Relaxed crystal structures

Ni7SbAs2 (I4/mmm), relaxed in r2SCAN:
{"group": "I4/mmm", "cell": {"a": 3.801, "c": 17.921}, "sites": [["Ni", "2a", 0, 0, 0], ["Ni", "4d", 0, 0.5, 0.25], ["Ni", "8g", 0, 0.5, 0.0987], ["Sb", "2b", 0, 0, 0.5], ["As", "4e", 0, 0, 0.173]]}

Pd7BiAs2 (I4/mmm), relaxed in r2SCAN:
{"group": "I4/mmm", "cell": {"a": 4.118, "c": 20.057}, "sites": [["Pd", "2a", 0, 0, 0], ["Pd", "4d", 0, 0.5, 0.25], ["Pd", "8g", 0, 0.5, 0.1052], ["Bi", "2b", 0, 0, 0.5], ["As", "4e", 0, 0, 0.1739]]}

Pd7SbAs2 (I4/mmm), relaxed in r2SCAN:
{"group": "I4/mmm", "cell": {"a": 4.1, "c": 19.703}, "sites": [["Pd", "2a", 0, 0, 0], ["Pd", "4d", 0, 0.5, 0.25], ["Pd", "8g", 0, 0.5, 0.1011], ["Sb", "2b", 0, 0, 0.5], ["As", "4e", 0, 0, 0.1728]]}

Pd7AuAs2 (I4/mmm), relaxed in r2SCAN:
{"group": "I4/mmm", "cell": {"a": 4.024, "c": 20.051}, "sites": [["Pd", "2a", 0, 0, 0], ["Pd", "4d", 0, 0.5, 0.25], ["Pd", "8g", 0, 0.5, 0.1004], ["Au", "2b", 0, 0, 0.5], ["As", "4e", 0, 0, 0.1711]]}

YPt7Sb2 (I4/mmm), relaxed in r2SCAN:
{"group": "I4/mmm", "cell": {"a": 4.031, "c": 22.779}, "sites": [["Y", "2a", 0, 0, 0], ["Pt", "2b", 0, 0, 0.5], ["Pt", "4d", 0, 0.5, 0.25], ["Pt", "8g", 0, 0.5, 0.0926], ["Sb", "4e", 0, 0, 0.33]]}

Pd7InAs2 (I4/mmm), relaxed in r2SCAN:
{"group": "I4/mmm", "cell": {"a": 4.028, "c": 20.217}, "sites": [["Pd", "2a", 0, 0, 0], ["Pd", "4d", 0, 0.5, 0.25], ["Pd", "8g", 0, 0.5, 0.1002], ["In", "2b", 0, 0, 0.5], ["As", "4e", 0, 0, 0.1716]]}

Pt7AgSb2 (I4/mmm), relaxed in r2SCAN:
{"group": "I4/mmm", "cell": {"a": 3.949, "c": 22.891}, "sites": [["Ag", "2a", 0, 0, 0], ["Pt", "2b", 0, 0, 0.5], ["Pt", "4d", 0, 0.5, 0.25], ["Pt", "8g", 0, 0.5, 0.0897], ["Sb", "4e", 0, 0, 0.3316]]}
